Relaxed point defects in MgGa2Se4 (I-4)

Each is one defect in a periodic cell, named by the atoms that it adds and removes. Nearby atoms may have rearranged, and its site needn't be the most stable one. Unless it was free, the lattice is the bulk crystal's, which may come from another functional.

One Se vacancy (Ga16Mg8Se31, charge +2), relaxed in r2SCAN:
55
Lattice="-11.5188 0 0 0 -11.5188 0 -5.7594 -5.7594 10.8026" pbc="T T T"
Ga -2.923 -8.673 0.021
Mg -5.709 -5.711 0.013
Ga -8.585 -2.907 0.024
Ga -2.905 -2.933 0.03
Mg -5.682 -0.077 0.093
Se -1.509 -7.225 1.391
Se -4.187 -10.057 1.518
Se -7.298 -7.225 1.465
Se -9.938 -4.283 1.476
Se -4.213 -4.298 1.515
Se -7.29 -1.501 1.482
Se -1.575 -1.501 1.481
Ga -5.742 -8.664 2.724
Ga -11.487 -2.871 2.687
Ga -5.769 -2.901 2.732
Ga -11.904 -8.317 3.126
Se -10.119 -12.798 3.898
Se -7.204 -10.153 3.928
Se -12.892 -4.395 3.935
Se -4.394 -12.854 3.957
Se -12.967 -10.207 3.967
Se -10.106 -7.087 3.976
Se -4.381 -7.102 3.961
Se -7.17 -4.438 3.965
Mg -8.633 -14.356 5.366
Ga -11.467 -11.517 5.432
Ga -5.811 -11.523 5.387
Ga -11.52 -5.684 5.433
Ga -5.767 -5.75 5.423
Mg -2.888 -2.873 5.378
Mg -8.627 -8.662 5.478
Mg -2.957 -8.638 5.464
Se -12.864 -12.907 6.83
Se -12.825 -7.169 6.829
Se -7.094 -12.933 6.871
Se -10.179 -10.123 6.908
Se -4.49 -10.117 6.868
Se -7.102 -7.135 6.903
Se -10.177 -4.3 6.851
Se -4.415 -4.345 6.861
Ga -14.392 -11.47 8.022
Ga -14.392 -5.769 8.013
Ga -8.627 -11.543 8.117
Ga -8.674 -5.721 8.082
Se -12.896 -15.872 9.327
Se -7.247 -15.706 9.343
Se -15.738 -13.097 9.288
Se -12.992 -10 9.339
Se -15.686 -7.334 9.311
Se -10.04 -13.062 9.373
Se -7.244 -10.012 9.385
Se -10.012 -7.303 9.355
Ga -13.914 -14.089 10.397
Mg -6.124 -6.206 10.369
Mg -17.179 -11.501 10.792

One Se vacancy (Ga16Mg8Se31, charge -2), relaxed in r2SCAN:
55
Lattice="-11.5188 0 0 0 -11.5188 0 -5.7594 -5.7594 10.8026" pbc="T T T"
Ga -8.899 -9.151 0
Ga -2.885 -8.58 0.012
Mg -5.847 -5.8 0.047
Ga -8.66 -2.826 0.03
Ga -2.805 -2.818 0.006
Mg -11.523 -5.844 0.058
Mg -11.113 -10.967 0.344
Se -7.378 -7.413 1.335
Se -4.227 -10.039 1.435
Se -4.217 -4.23 1.418
Se -7.248 -1.438 1.444
Se -1.413 -1.386 1.371
Se -1.573 -7.272 1.501
Se -9.987 -4.248 1.475
Ga -11.549 -9.144 2.402
Ga -5.803 -8.622 2.625
Ga -11.529 -2.823 2.681
Ga -5.726 -2.846 2.697
Se -10.261 -7.333 3.823
Se -4.392 -7.101 3.906
Se -7.137 -4.391 3.916
Se -4.366 -12.856 4.003
Se -10.172 -12.787 3.957
Se -7.161 -10.15 3.95
Se -12.877 -4.367 3.975
Se -13.115 -10.275 4.08
Mg -8.641 -14.357 5.339
Ga -11.462 -5.869 5.302
Ga -11.62 -11.484 5.45
Ga -5.777 -11.473 5.43
Mg -8.68 -8.599 5.36
Mg -2.939 -8.629 5.402
Ga -5.745 -5.753 5.377
Mg -14.365 -14.38 5.464
Se -7.126 -12.906 6.844
Se -12.85 -7.209 6.8
Se -7.075 -7.164 6.827
Se -10.079 -4.436 6.751
Se -4.375 -4.404 6.844
Se -10.17 -10.109 6.854
Se -4.476 -10.056 6.901
Se -12.874 -12.902 6.954
Ga -14.469 -11.492 8.146
Ga -8.652 -11.5 8.117
Ga -14.286 -5.771 8.098
Ga -8.53 -5.722 8.121
Se -12.851 -15.736 9.172
Se -10.063 -13.025 9.344
Se -9.956 -7.261 9.331
Se -7.191 -15.709 9.429
Se -15.782 -13.022 9.378
Se -7.228 -10.011 9.39
Se -13.043 -9.944 9.385
Se -15.774 -7.07 9.529
Mg -11.497 -5.718 10.72

One Se vacancy (Ga16Mg8Se31, charge +1, atomic moments summing to 0.5 μB), relaxed in r2SCAN:
55
Lattice="-11.5188 0 0 0 -11.5188 0 -5.7594 -5.7594 10.8026" pbc="T T T"
Ga -2.893 -8.596 0.035
Mg -11.514 -5.771 0.043
Ga -8.617 -2.895 0.029
Ga -2.899 -2.91 0.022
Mg -5.699 -0.057 0.094
Se -4.2 -10.025 1.488
Se -1.514 -7.261 1.481
Se -7.3 -7.199 1.482
Se -9.969 -4.282 1.468
Se -4.222 -4.292 1.495
Se -7.298 -1.499 1.485
Se -1.579 -1.507 1.505
Ga -11.462 -8.747 2.649
Ga -5.744 -8.651 2.724
Ga -11.498 -2.883 2.719
Ga -5.772 -2.9 2.733
Se -10.122 -12.825 3.931
Se -7.202 -10.142 3.931
Se -10.132 -7.137 3.948
Se -12.906 -4.409 3.947
Se -4.394 -12.857 3.957
Se -12.926 -10.204 3.965
Se -4.389 -7.085 3.956
Se -7.172 -4.425 3.977
Mg -8.649 -14.373 5.404
Mg -2.875 -14.386 5.387
Ga -11.519 -11.514 5.414
Ga -5.799 -11.502 5.383
Mg -8.654 -8.62 5.445
Mg -2.874 -8.632 5.379
Ga -11.504 -5.764 5.383
Ga -5.777 -5.758 5.431
Se -4.455 -10.088 6.833
Se -12.843 -7.169 6.845
Se -12.864 -12.922 6.869
Se -7.097 -12.906 6.865
Se -10.181 -10.127 6.878
Se -7.098 -7.15 6.906
Se -10.198 -4.342 6.853
Se -4.418 -4.339 6.858
Ga -14.405 -11.471 8.022
Ga -14.405 -5.769 8.022
Ga -8.637 -11.514 8.112
Ga -8.665 -5.732 8.089
Se -15.782 -13.062 9.31
Se -13.021 -9.987 9.342
Se -12.952 -15.844 9.366
Se -7.263 -15.703 9.359
Se -10.044 -13.048 9.356
Se -7.242 -9.996 9.383
Se -15.736 -7.273 9.37
Se -10.022 -7.29 9.365
Ga -14.017 -14.098 10.48
Mg -6.019 -6.008 10.59
Mg -11.484 -11.47 10.794

One Mg vacancy (Ga16Mg7Se32, charge -2), relaxed in r2SCAN:
55
Lattice="-11.5188 0 0 0 -11.5188 0 -5.7594 -5.7594 10.8026" pbc="T T T"
Mg -11.514 -5.758 0.006
Ga -8.685 -8.692 0.069
Ga -2.84 -2.826 0.064
Se -1.456 -1.426 1.348
Se -10.057 -10.098 1.361
Se -4.223 -10.029 1.44
Se -7.285 -7.237 1.447
Se -1.543 -7.247 1.435
Se -9.965 -4.273 1.439
Se -7.285 -1.496 1.43
Se -4.224 -4.289 1.453
Ga -11.464 -8.677 2.602
Ga -11.573 -2.847 2.599
Ga -5.754 -8.641 2.674
Ga -5.76 -2.883 2.672
Se -10.15 -12.892 3.942
Se -4.372 -12.871 3.948
Se -7.153 -10.165 3.944
Se -12.896 -10.142 3.941
Se -10.148 -7.109 3.94
Se -12.894 -4.405 3.94
Se -4.384 -7.123 3.974
Se -7.142 -4.395 3.969
Mg -8.664 -14.403 5.414
Ga -11.515 -11.51 5.37
Ga -5.762 -11.516 5.401
Mg -14.373 -8.633 5.417
Mg -8.642 -8.614 5.384
Ga -11.517 -5.755 5.402
Ga -5.766 -5.76 5.434
Mg -2.872 -2.901 5.386
Se -12.867 -12.908 6.828
Se -10.154 -10.13 6.83
Se -7.099 -12.928 6.854
Se -4.41 -10.121 6.852
Se -7.119 -7.155 6.861
Se -12.86 -7.143 6.861
Se -10.165 -4.38 6.863
Se -4.388 -4.378 6.851
Ga -14.393 -11.522 8.108
Ga -8.635 -11.524 8.107
Ga -14.43 -5.81 8.181
Ga -8.595 -5.715 8.181
Se -10.034 -13.044 9.349
Se -13.017 -15.733 9.366
Se -15.771 -13.042 9.364
Se -13.006 -9.991 9.351
Se -7.27 -9.996 9.366
Se -10.024 -7.304 9.357
Se -15.845 -7.203 9.442
Se -7.194 -15.836 9.455
Ga -8.586 -14.441 10.74
Ga -14.456 -8.591 10.735
Mg -11.516 -11.518 10.8
Mg -11.513 -5.759 10.792

One Mg vacancy (Ga16Mg7Se32, charge -1, atomic moments summing to 0.6 μB), relaxed in r2SCAN:
55
Lattice="-11.5188 0 0 0 -11.5188 0 -5.7594 -5.7594 10.8026" pbc="T T T"
Ga -8.669 -8.664 0.039
Mg -5.747 -5.762 0.001
Mg -0.002 -5.762 0.002
Ga -2.867 -2.846 0.02
Se -10.057 -10.085 1.333
Se -1.423 -1.436 1.294
Se -4.228 -10.025 1.446
Se -1.552 -7.246 1.434
Se -7.294 -7.237 1.451
Se -9.961 -4.295 1.451
Se -4.207 -4.276 1.458
Se -7.281 -1.49 1.454
Ga -11.499 -8.683 2.608
Ga -11.533 -2.852 2.615
Ga -5.757 -8.634 2.685
Ga -5.748 -2.88 2.691
Se -10.14 -12.868 3.934
Se -4.343 -12.862 3.945
Se -12.916 -10.171 3.927
Se -7.157 -10.163 3.945
Se -10.16 -7.132 3.941
Se -12.902 -4.387 3.933
Se -4.378 -7.109 3.965
Se -7.143 -4.4 3.96
Ga -11.521 -11.509 5.372
Ga -5.753 -11.505 5.395
Mg -14.373 -8.632 5.394
Mg -8.644 -8.618 5.397
Ga -11.525 -5.75 5.397
Ga -5.769 -5.763 5.426
Mg -14.395 -2.899 5.413
Mg -8.658 -2.877 5.396
Se -12.861 -12.905 6.841
Se -7.093 -12.923 6.846
Se -10.165 -10.129 6.835
Se -4.398 -10.11 6.855
Se -7.11 -7.158 6.867
Se -12.885 -7.131 6.866
Se -10.148 -4.386 6.855
Se -4.415 -4.375 6.868
Ga -14.386 -11.517 8.113
Ga -8.637 -11.524 8.095
Ga -14.437 -5.775 8.189
Ga -8.608 -5.746 8.178
Se -10.031 -13.056 9.335
Se -7.261 -9.993 9.35
Se -10.058 -7.313 9.344
Se -13.003 -15.727 9.36
Se -15.781 -13.037 9.351
Se -12.998 -9.976 9.355
Se -7.198 -15.881 9.504
Se -15.849 -7.225 9.472
Ga -8.604 -14.43 10.751
Ga -14.424 -8.618 10.784
Mg -11.517 -5.756 10.799

One Ga vacancy (Ga15Mg8Se32, charge -3), loosely relaxed in r2SCAN:
55
Lattice="-11.5188 0 0 0 -11.5188 0 -5.7594 -5.7594 10.8026" pbc="T T T"
Mg -5.757 -11.514 0.002
Ga -8.69 -8.641 0.013
Mg -11.52 -5.761 0.006
Ga -2.844 -2.886 0.013
Mg -11.522 -11.519 0.116
Se -4.215 -10.019 1.433
Se -7.262 -7.239 1.404
Se -1.545 -7.202 1.433
Se -9.965 -4.327 1.432
Se -4.26 -4.296 1.41
Se -7.293 -1.498 1.427
Se -10 -9.993 1.505
Se -1.518 -1.542 1.494
Ga -5.752 -8.636 2.693
Ga -5.762 -2.885 2.691
Ga -11.633 -8.646 2.802
Ga -11.408 -2.886 2.789
Se -4.371 -12.886 3.935
Se -7.151 -10.148 3.933
Se -10.227 -12.878 4.02
Se -12.825 -10.171 4.03
Se -10.124 -7.075 3.957
Se -4.37 -7.124 3.976
Se -12.921 -4.446 3.953
Se -7.153 -4.393 3.969
Mg -8.704 -14.302 5.341
Mg -14.339 -8.74 5.35
Ga -5.76 -11.517 5.389
Ga -11.525 -5.763 5.414
Ga -5.758 -5.753 5.399
Mg -14.303 -14.34 5.456
Mg -8.718 -8.688 5.459
Se -7.072 -12.927 6.842
Se -12.88 -12.826 6.785
Se -10.159 -10.194 6.772
Se -4.456 -10.113 6.848
Se -7.105 -7.155 6.839
Se -4.398 -4.359 6.829
Se -12.875 -7.169 6.873
Se -10.162 -4.361 6.862
Ga -14.414 -11.634 8.002
Ga -8.635 -11.398 7.987
Ga -14.401 -5.761 8.091
Ga -8.634 -5.758 8.092
Se -9.977 -13.021 9.297
Se -13.073 -10.011 9.307
Se -7.246 -15.777 9.397
Se -13.029 -15.748 9.371
Se -15.843 -13.068 9.376
Se -7.21 -9.976 9.38
Se -15.798 -7.253 9.396
Se -10.013 -7.283 9.37
Mg -11.523 -11.521 10.687
Ga -8.638 -14.344 10.79
Ga -14.407 -8.682 10.794

One Ga vacancy (Ga15Mg8Se32, charge -2, atomic moments summing to 0.6 μB), relaxed in r2SCAN:
55
Lattice="-11.5188 0 0 0 -11.5188 0 -5.7594 -5.7594 10.8026" pbc="T T T"
Mg -5.762 -11.52 0.005
Ga -8.686 -8.636 0.004
Mg -0.004 -5.756 0.005
Ga -2.848 -2.884 0.018
Mg -11.518 -11.515 0.083
Se -4.212 -10.025 1.441
Se -7.272 -7.245 1.412
Se -1.543 -7.22 1.437
Se -9.984 -4.29 1.449
Se -4.253 -4.289 1.424
Se -7.305 -1.506 1.44
Se -10.001 -9.997 1.492
Se -1.519 -1.517 1.494
Ga -5.757 -8.638 2.691
Ga -5.763 -2.889 2.701
Ga -11.597 -8.636 2.793
Ga -11.451 -2.872 2.804
Se -4.368 -12.878 3.933
Se -7.16 -10.158 3.928
Se -10.17 -12.867 4.024
Se -10.118 -7.063 3.955
Se -4.371 -7.114 3.959
Se -12.926 -4.437 3.962
Se -7.158 -4.411 3.962
Se -12.78 -10.164 4.08
Mg -14.362 -8.709 5.347
Mg -8.671 -14.351 5.374
Ga -5.758 -11.512 5.38
Mg -8.689 -8.663 5.436
Ga -11.526 -5.762 5.419
Ga -5.76 -5.761 5.402
Mg -14.345 -14.36 5.453
Se -10.176 -10.203 6.735
Se -12.871 -12.85 6.768
Se -7.068 -12.921 6.843
Se -4.45 -10.109 6.841
Se -4.41 -4.37 6.843
Se -12.879 -7.166 6.866
Se -7.106 -7.157 6.851
Se -10.172 -4.364 6.872
Ga -14.396 -11.597 7.987
Ga -8.644 -11.442 7.995
Ga -14.401 -5.763 8.101
Ga -8.641 -5.763 8.101
Se -10 -13.031 9.304
Se -13.05 -10.005 9.309
Se -7.247 -15.771 9.381
Se -13.025 -15.744 9.368
Se -15.815 -13.043 9.359
Se -7.235 -9.982 9.364
Se -15.803 -7.268 9.382
Se -10.026 -7.307 9.361
Mg -11.525 -11.522 10.717
Ga -8.639 -14.358 10.787
Ga -14.408 -8.678 10.788

One interstitial Se atom (Ga16Mg8Se33, charge -2), loosely relaxed in r2SCAN:
57
Lattice="-11.5188 0 0 0 -11.5188 0 -5.7594 -5.7594 10.8026" pbc="T T T"
Ga -8.7 -2.908 0.047
Mg -5.856 -11.517 0.069
Mg -11.463 -11.079 0.076
Ga -8.576 -8.621 0.134
Mg -5.324 -5.843 0.056
Ga -2.903 -2.721 0.064
Mg -0.493 -5.964 0.181
Se -0.564 -8.592 0.731
Se -2.945 -6.517 1.06
Se -4.232 -10.05 1.392
Se -7.13 -7.164 1.446
Se -10.168 -4.316 1.4
Se -1.468 -1.309 1.426
Se -7.472 -1.412 1.529
Se -4.353 -3.92 1.593
Se -9.422 -10.275 1.721
Ga -5.655 -8.596 2.687
Ga -11.551 -2.818 2.67
Ga -11.162 -8.933 2.83
Ga -5.883 -2.631 2.84
Se -10.122 -7.064 3.906
Se -13 -4.371 3.879
Se -12.867 -10.166 4.01
Se -7.014 -10.105 4.042
Se -10.162 -12.907 4.072
Se -4.385 -12.717 4.077
Se -4.376 -7.062 4.081
Se -7.186 -4.287 4.087
Mg -8.638 -8.617 5.339
Ga -11.634 -5.773 5.305
Mg -2.963 -2.875 5.394
Ga -11.567 -11.544 5.486
Mg -14.385 -8.633 5.452
Ga -5.823 -5.737 5.49
Mg -8.644 -14.343 5.632
Ga -5.673 -11.362 5.59
Se -10.203 -10.043 6.792
Se -10.313 -4.431 6.758
Se -12.993 -12.9 6.852
Se -7.173 -7.207 6.863
Se -12.879 -7.14 6.871
Se -4.439 -4.333 6.917
Se -7.062 -12.776 6.955
Se -4.332 -10 7.045
Ga -8.845 -5.874 8.002
Ga -8.719 -11.43 8.125
Ga -14.399 -5.726 8.145
Ga -14.335 -11.467 8.272
Se -10.244 -13.115 8.857
Se -7.507 -15.835 9.113
Se -12.99 -15.701 9.361
Se -7.327 -9.888 9.387
Se -10.179 -7.319 9.385
Se -15.734 -12.933 9.532
Se -12.906 -9.983 9.527
Se -15.816 -7.151 9.467
Ga -8.807 -14.294 10.628

One interstitial Se atom (Ga16Mg8Se33, charge -1, atomic moments summing to 0.7 μB), loosely relaxed in r2SCAN:
57
Lattice="-11.5188 0 0 0 -11.5188 0 -5.7594 -5.7594 10.8026" pbc="T T T"
Ga -8.74 -2.855 0.019
Mg -5.852 -11.518 0.052
Ga -8.6 -8.625 0.081
Mg -0.262 -5.86 0.062
Mg -11.535 -11.138 0.161
Se -11.975 -8.33 0.963
Se -2.595 -6.626 1.156
Se -4.287 -10.012 1.433
Se -10.107 -4.312 1.407
Se -1.528 -1.387 1.437
Se -7.244 -7.169 1.475
Se -4.287 -4.118 1.477
Se -7.413 -1.46 1.5
Se -9.49 -10.283 1.646
Ga -5.755 -8.598 2.728
Ga -11.56 -2.859 2.664
Ga -5.833 -2.773 2.74
Ga -11.033 -8.892 2.986
Se -12.957 -4.412 3.912
Se -10.167 -12.897 3.995
Se -4.409 -12.777 3.99
Se -12.822 -10.143 4.003
Se -7.176 -4.37 4.004
Se -7.111 -10.104 4.069
Se -4.407 -7.082 4.059
Se -10.002 -7.048 4.083
Mg -14.377 -8.626 5.431
Ga -11.584 -5.75 5.399
Mg -2.957 -2.883 5.355
Mg -8.64 -14.374 5.47
Ga -11.55 -11.562 5.456
Ga -5.741 -11.461 5.514
Mg -8.575 -8.605 5.548
Ga -5.806 -5.721 5.483
Se -12.962 -12.932 6.811
Se -10.225 -10.089 6.839
Se -10.256 -4.347 6.817
Se -7.125 -12.861 6.923
Se -4.378 -10.061 6.929
Se -12.904 -7.116 6.898
Se -4.448 -4.303 6.901
Se -7.096 -7.113 6.977
Ga -8.726 -11.476 8.123
Ga -8.762 -5.754 8.084
Ga -14.364 -11.488 8.151
Ga -14.44 -5.706 8.157
Se -10.342 -13.024 9.019
Se -7.48 -15.707 9.317
Se -7.298 -9.912 9.303
Se -12.99 -15.701 9.351
Se -15.73 -12.972 9.421
Se -13.018 -9.917 9.408
Se -10.133 -7.279 9.366
Se -15.879 -7.129 9.469
Ga -8.988 -14.258 10.637
Mg -11.432 -11.49 10.798
Ga -8.646 -8.547 10.79

One interstitial Mg atom (Ga16Mg9Se32, charge +2), loosely relaxed in r2SCAN:
57
Lattice="-11.5188 0 0 0 -11.5188 0 -5.7594 -5.7594 10.8026" pbc="T T T"
Mg -11.526 -11.521 0.042
Ga -8.658 -8.639 0.048
Mg -11.503 -5.756 0.047
Mg -5.811 -11.421 0.148
Ga -2.865 -8.641 0.05
Ga -2.831 -2.941 0.131
Ga -8.687 -2.815 0.124
Mg -5.699 -5.857 0.152
Se -9.975 -10.056 1.497
Se -4.185 -10.023 1.531
Se -7.326 -7.263 1.522
Se -1.534 -7.231 1.491
Se -9.971 -4.285 1.517
Se -4.219 -4.29 1.538
Se -7.288 -1.473 1.525
Se -1.536 -1.473 1.514
Ga -11.515 -8.642 2.705
Ga -5.76 -8.643 2.739
Ga -11.514 -2.877 2.732
Ga -5.758 -2.878 2.779
Se -10.127 -12.859 3.975
Se -4.356 -12.86 4.001
Se -12.92 -10.165 3.966
Se -7.138 -10.201 3.966
Se -10.119 -7.108 3.965
Se -4.396 -7.075 3.971
Se -12.912 -4.412 3.965
Se -7.17 -4.41 3.995
Mg -2.976 -8.69 5.348
Mg -14.391 -14.411 5.441
Mg -8.642 -14.384 5.445
Ga -11.582 -11.567 5.372
Ga -5.765 -11.533 5.445
Mg -8.543 -8.585 5.351
Ga -11.453 -5.7 5.364
Ga -5.768 -5.74 5.446
Se -10.05 -10.197 6.769
Se -12.98 -7.082 6.762
Se -12.828 -12.936 6.909
Se -7.08 -12.942 6.911
Se -4.426 -10.124 6.906
Se -7.087 -7.162 6.914
Se -10.201 -4.348 6.908
Se -4.432 -4.341 6.902
Ga -14.441 -11.586 8.075
Mg -11.52 -8.64 8.145
Ga -8.592 -5.698 8.078
Ga -8.568 -11.579 8.214
Ga -14.46 -5.701 8.206
Se -13.003 -15.728 9.389
Se -7.235 -15.731 9.387
Se -15.807 -13.063 9.386
Se -10.035 -13.066 9.389
Se -7.24 -9.958 9.392
Se -15.797 -7.316 9.383
Se -13.071 -10.105 9.533
Se -9.967 -7.178 9.53

One interstitial Ga atom (Ga17Mg8Se32, charge +3), loosely relaxed in r2SCAN:
57
Lattice="-11.5188 0 0 0 -11.5188 0 -5.7594 -5.7594 10.8026" pbc="T T T"
Mg -0.018 -11.495 -0.001
Ga -8.65 -8.642 0.01
Ga -8.64 -2.874 0.003
Se -1.485 -7.246 1.359
Se -4.276 -4.277 1.361
Se -4.173 -10.052 1.458
Se -10.001 -10.03 1.466
Se -7.315 -7.22 1.469
Se -9.96 -4.304 1.47
Se -7.27 -1.501 1.454
Se -1.585 -1.474 1.454
Ga -5.794 -8.693 2.576
Ga -11.484 -2.831 2.574
Ga -2.881 -5.764 2.693
Ga -11.457 -8.688 2.81
Ga -5.817 -2.832 2.812
Se -10.158 -12.9 3.936
Se -4.348 -12.841 3.932
Se -12.933 -10.19 3.932
Se -7.13 -10.136 3.936
Se -10.121 -7.065 3.948
Se -7.161 -4.452 3.94
Se -4.36 -7.153 4.04
Se -12.918 -4.372 4.036
Ga -11.518 -11.529 5.394
Ga -5.766 -11.506 5.394
Mg -8.612 -8.623 5.405
Mg -8.663 -2.894 5.401
Mg -2.961 -14.3 5.513
Mg -14.309 -8.738 5.522
Ga -11.483 -5.874 5.514
Ga -5.801 -5.647 5.507
Se -7.092 -12.935 6.821
Se -10.183 -10.108 6.815
Se -12.833 -12.913 6.876
Se -4.44 -10.131 6.87
Se -12.863 -7.186 6.939
Se -7.067 -7.156 6.874
Se -10.205 -4.368 6.867
Se -4.408 -4.339 6.922
Ga -8.639 -11.518 8.013
Ga -14.4 -11.524 8.097
Ga -8.634 -5.758 8.091
Ga -14.4 -5.758 8.172
Se -7.256 -15.713 9.332
Se -15.788 -13.08 9.33
Se -10.056 -13.038 9.272
Se -13.024 -9.961 9.33
Se -7.231 -9.992 9.274
Se -10.026 -7.316 9.325
Se -12.997 -15.737 9.385
Se -15.812 -7.293 9.379
Ga -8.757 -14.437 10.691
Mg -11.619 -11.599 10.687
Mg -17.183 -11.435 10.686
Ga -8.533 -8.597 10.691
Mg -11.501 -5.78 10.798

One interstitial Ga atom (Ga17Mg8Se32, charge +1), loosely relaxed in r2SCAN:
57
Lattice="-11.5188 0 0 0 -11.5188 0 -5.7594 -5.7594 10.8026" pbc="T T T"
Mg -5.787 -11.516 0.02
Ga -8.679 -8.66 0.026
Se -1.387 -7.363 1.316
Se -4.363 -4.061 1.339
Se -9.974 -10.093 1.479
Se -4.214 -10.043 1.47
Se -7.344 -7.255 1.482
Se -9.971 -4.265 1.457
Se -1.534 -1.452 1.454
Se -7.377 -1.435 1.456
Ga -3.882 -6.657 1.786
Ga -5.856 -8.722 2.704
Ga -11.535 -2.885 2.685
Ga -11.467 -8.715 2.773
Ga -5.851 -2.766 2.756
Se -10.137 -7.097 3.945
Se -12.961 -4.434 3.894
Se -10.157 -12.876 3.955
Se -4.381 -12.823 3.957
Se -12.939 -10.187 3.974
Se -7.222 -10.24 3.967
Se -7.168 -4.404 3.95
Se -4.49 -7.285 4.235
Mg -8.661 -14.384 5.415
Ga -11.534 -11.541 5.42
Ga -5.777 -11.519 5.434
Mg -8.659 -8.639 5.402
Ga -11.553 -5.745 5.377
Mg -2.886 -2.878 5.37
Ga -5.828 -5.668 5.502
Mg -14.312 -8.728 5.57
Se -10.223 -4.342 6.825
Se -12.882 -12.939 6.857
Se -7.102 -12.929 6.873
Se -10.204 -10.115 6.852
Se -4.45 -10.146 6.909
Se -7.145 -7.151 6.867
Se -12.834 -7.122 6.892
Se -4.404 -4.321 6.876
Ga -14.433 -11.567 8.108
Ga -8.653 -11.513 8.062
Ga -8.708 -5.759 8.056
Ga -14.395 -5.737 8.12
Se -10.053 -13.087 9.237
Se -7.26 -15.787 9.29
Se -13.044 -10.003 9.329
Se -7.286 -9.975 9.346
Se -15.805 -7.287 9.322
Se -10.081 -7.265 9.329
Se -13.013 -15.722 9.375
Se -15.823 -13.084 9.366
Ga -8.68 -14.469 10.684
Mg -11.582 -11.58 10.723
Mg -17.229 -11.442 10.749
Ga -8.608 -8.526 10.742
Ga -14.413 -8.627 10.785
Mg -5.757 -5.762 10.785

One interstitial Ga atom (Ga17Mg8Se32, charge +2, atomic moments summing to 0.7 μB), relaxed in r2SCAN:
57
Lattice="-11.5188 0 0 0 -11.5188 0 -5.7594 -5.7594 10.8026" pbc="T T T"
Se -1.415 -7.32 1.281
Se -4.321 -4.225 1.334
Se -7.297 -1.478 1.442
Se -9.973 -10.051 1.457
Se -4.2 -10.063 1.461
Se -7.33 -7.244 1.456
Se -9.949 -4.277 1.458
Se -1.556 -1.459 1.463
Ga -5.855 -8.743 2.612
Ga -11.42 -2.774 2.617
Ga -11.463 -8.689 2.762
Ga -2.847 -5.784 2.786
Ga -5.818 -2.832 2.764
Se -10.076 -12.811 3.94
Se -4.372 -12.845 3.942
Se -12.925 -10.182 3.933
Se -7.203 -10.223 3.936
Se -10.13 -7.072 3.938
Se -7.168 -4.433 3.939
Se -4.51 -7.282 4.094
Se -12.781 -4.213 4.103
Mg -8.65 -14.396 5.408
Ga -11.503 -11.506 5.396
Ga -5.79 -11.526 5.411
Mg -8.631 -8.637 5.392
Mg -2.941 -14.29 5.505
Mg -14.349 -8.734 5.5
Ga -11.47 -5.809 5.485
Ga -5.822 -5.696 5.481
Se -10.183 -10.1 6.849
Se -12.817 -12.902 6.871
Se -7.098 -12.941 6.869
Se -4.449 -10.144 6.873
Se -12.867 -7.163 6.878
Se -7.094 -7.176 6.869
Se -10.17 -4.361 6.879
Se -4.411 -4.358 6.873
Ga -14.389 -11.521 8.082
Ga -8.644 -11.516 8.056
Ga -14.399 -5.759 8.131
Ga -8.639 -5.78 8.097
Se -7.263 -15.747 9.332
Se -15.776 -13.071 9.312
Se -10.056 -13.044 9.304
Se -13.018 -9.963 9.321
Se -7.236 -9.983 9.306
Se -10.032 -7.315 9.34
Se -13.001 -15.741 9.355
Se -15.807 -7.29 9.352
Ga -8.733 -14.45 10.713
Mg -11.613 -11.584 10.714
Mg -17.175 -11.442 10.693
Ga -8.556 -8.596 10.733
Mg -5.767 -17.26 10.797
Ga -14.413 -14.408 10.792
Ga -14.393 -8.627 10.785
Mg -11.51 -5.776 10.79

Se in place of one Mg atom (Ga16Mg7Se33, charge +2), relaxed in r2SCAN:
56
Lattice="-11.5188 0 0 0 -11.5188 0 -5.7594 -5.7594 10.8026" pbc="T T T"
Se -11.507 -11.518 0.019
Ga -2.914 -8.601 0.089
Ga -8.612 -2.917 0.09
Se -4.215 -10.061 1.47
Se -9.936 -9.999 1.478
Se -7.306 -7.248 1.451
Se -1.523 -7.231 1.475
Se -10.011 -4.279 1.484
Se -4.204 -4.281 1.456
Se -7.297 -1.461 1.468
Se -1.629 -1.496 1.498
Ga -5.755 -8.64 2.702
Ga -5.749 -2.875 2.7
Ga -11.581 -8.626 2.778
Ga -11.497 -2.883 2.769
Se -4.345 -12.855 3.933
Se -7.159 -10.174 3.933
Se -4.362 -7.088 3.918
Se -7.155 -4.415 3.912
Se -10.13 -12.829 3.953
Se -12.94 -10.203 3.956
Se -10.126 -7.129 3.966
Se -12.922 -4.415 3.966
Mg -14.397 -14.375 5.421
Ga -11.529 -11.516 5.434
Ga -5.752 -11.508 5.39
Mg -8.632 -8.67 5.424
Mg -2.896 -8.632 5.384
Ga -11.515 -5.758 5.419
Ga -5.761 -5.751 5.361
Mg -8.62 -2.868 5.367
Se -7.084 -12.931 6.845
Se -7.05 -7.19 6.836
Se -4.462 -4.327 6.835
Se -12.852 -12.918 6.89
Se -10.184 -10.128 6.881
Se -4.421 -10.102 6.859
Se -12.877 -7.161 6.869
Se -10.136 -4.357 6.856
Ga -8.631 -5.838 8.017
Ga -14.396 -5.68 8.008
Ga -14.402 -11.505 8.087
Ga -8.621 -11.528 8.076
Se -13.007 -15.749 9.326
Se -7.208 -15.741 9.345
Se -9.998 -13.092 9.332
Se -15.811 -13.042 9.325
Se -7.236 -9.98 9.329
Se -15.805 -7.303 9.312
Se -10.037 -7.281 9.323
Se -13.031 -9.951 9.354
Ga -14.355 -14.337 10.721
Ga -8.689 -8.687 10.732
Mg -11.509 -11.527 10.79
Mg -5.76 -11.513 10.798
Mg -11.52 -5.757 10.796
